Relaxed surfaces of LaBaSiNO3 (Pnma)

Miller indices refer to the conventional cell with roughly a = 7.3 Å, b = 5.7 Å, c = 9.9 Å. A slab's termination, or an adsorbate's site, needn't be the most stable one. Unless it was free, the lattice is the bulk crystal's, which may come from another functional.

A (001) slab (4 Ba, 4 La, 4 N, 12 O and 4 Si atoms), relaxed in RPBE with the first 14 atoms held:
28
Lattice="5.8784 0 0 0 7.4204 0 0 0 24.8313" pbc="T T F"
O 4.409 7.41 10.534
Si 4.409 1.65 10.625
Ba 4.409 4.864 10.768
N 1.47 5.061 10.769
O 3.05 2.091 11.533
O 5.768 2.091 11.533
La 1.47 7.327 11.931
La 1.47 3.617 12.901
O 3.05 5.801 13.298
O 5.768 5.801 13.298
Ba 4.409 1.153 14.063
N 1.47 1.351 14.062
Si 4.409 5.36 14.206
O 4.409 3.7 14.298
La 4.409 7.336 8.185
O 0.092 5.569 8.37
O 2.848 5.569 8.37
N 4.409 2.137 8.985
Ba 1.47 2.766 9.029
Si 1.47 5.928 9.232
O 1.47 0.173 9.439
O 1.47 3.884 15.392
Si 1.47 2.218 15.6
N 4.409 5.847 15.846
Ba 1.47 6.476 15.802
O 0.092 1.859 16.461
O 2.848 1.859 16.461
La 4.409 3.626 16.647

A (001) slab (4 Ba, 4 La, 4 N, 12 O and 4 Si atoms), relaxed in RPBE with the first 17 atoms held:
28
Lattice="5.8784 0 0 0 7.4204 0 0 0 24.8313" pbc="T T F"
La 4.409 7.336 6.935
O 0.092 5.569 7.12
O 2.848 5.569 7.12
N 4.409 2.137 7.735
Ba 1.47 2.766 7.779
Si 1.47 5.928 7.982
O 1.47 0.173 8.189
O 4.409 7.41 9.284
Si 4.409 1.65 9.375
Ba 4.409 4.864 9.518
N 1.47 5.061 9.519
O 3.05 2.091 10.283
O 5.768 2.091 10.283
La 1.47 7.327 10.681
La 1.47 3.617 11.651
O 3.05 5.801 12.048
O 5.768 5.801 12.048
Ba 4.409 1.035 12.871
N 1.47 1.391 12.857
O 4.409 3.607 12.871
Si 4.409 5.284 12.926
O 1.47 3.874 14.226
Si 1.47 2.206 14.392
N 4.409 5.747 14.568
Ba 1.47 6.446 14.561
O 0.093 1.81 15.245
O 2.846 1.81 15.245
La 4.409 3.561 15.358

A (001) slab with H added as an adsorbate (4 Ba, 1 H, 4 La, 4 N, 12 O and 4 Si atoms, net moment 0.8 μB), relaxed in RPBE with the first 17 atoms held:
29
Lattice="5.8784 0 0 0 7.4204 0 0 0 24.8313" pbc="T T F"
La 4.409 7.336 6.935
O 0.092 5.569 7.12
O 2.848 5.569 7.12
N 4.409 2.137 7.735
Ba 1.47 2.766 7.779
Si 1.47 5.928 7.982
O 1.47 0.173 8.189
O 4.409 7.41 9.284
Si 4.409 1.65 9.375
Ba 4.409 4.864 9.518
N 1.47 5.061 9.519
O 3.05 2.091 10.283
O 5.768 2.091 10.283
La 1.47 7.327 10.681
La 1.47 3.617 11.651
O 3.05 5.801 12.048
O 5.768 5.801 12.048
Ba 4.398 1.112 12.679
N 1.558 1.373 12.782
O 4.376 3.642 12.949
Si 4.408 5.288 12.891
Si 1.552 2.085 14.35
O 1.23 3.735 14.266
N 4.396 5.718 14.575
Ba 1.504 6.307 14.789
H 4.483 6.648 14.988
O 3.006 1.8 15.122
O 0.26 1.469 15.23
La 4.726 3.319 15.497

A (001) slab (4 Ba, 4 La, 4 N, 12 O and 4 Si atoms), relaxed in RPBE with the first 17 atoms held:
28
Lattice="5.8784 0 0 0 7.4204 0 0 0 24.8313" pbc="T T F"
La 4.409 7.336 6.935
O 0.092 5.569 7.12
O 2.848 5.569 7.12
N 4.409 2.137 7.735
Ba 1.47 2.766 7.779
Si 1.47 5.928 7.982
O 1.47 0.173 8.189
O 4.409 7.41 9.284
Si 4.409 1.65 9.375
Ba 4.409 4.864 9.518
N 1.47 5.061 9.519
O 3.05 2.091 10.283
O 5.768 2.091 10.283
La 1.47 7.327 10.681
La 1.47 3.617 11.651
O 3.05 5.801 12.048
O 5.768 5.801 12.048
O 4.399 3.605 12.844
Ba 4.406 1.039 12.866
N 1.552 1.392 12.858
Si 4.407 5.276 12.924
O 1.238 3.842 14.252
Si 1.537 2.19 14.401
N 4.42 5.734 14.568
Ba 1.468 6.44 14.561
O 2.982 1.979 15.196
O 0.249 1.633 15.298
La 4.685 3.561 15.354
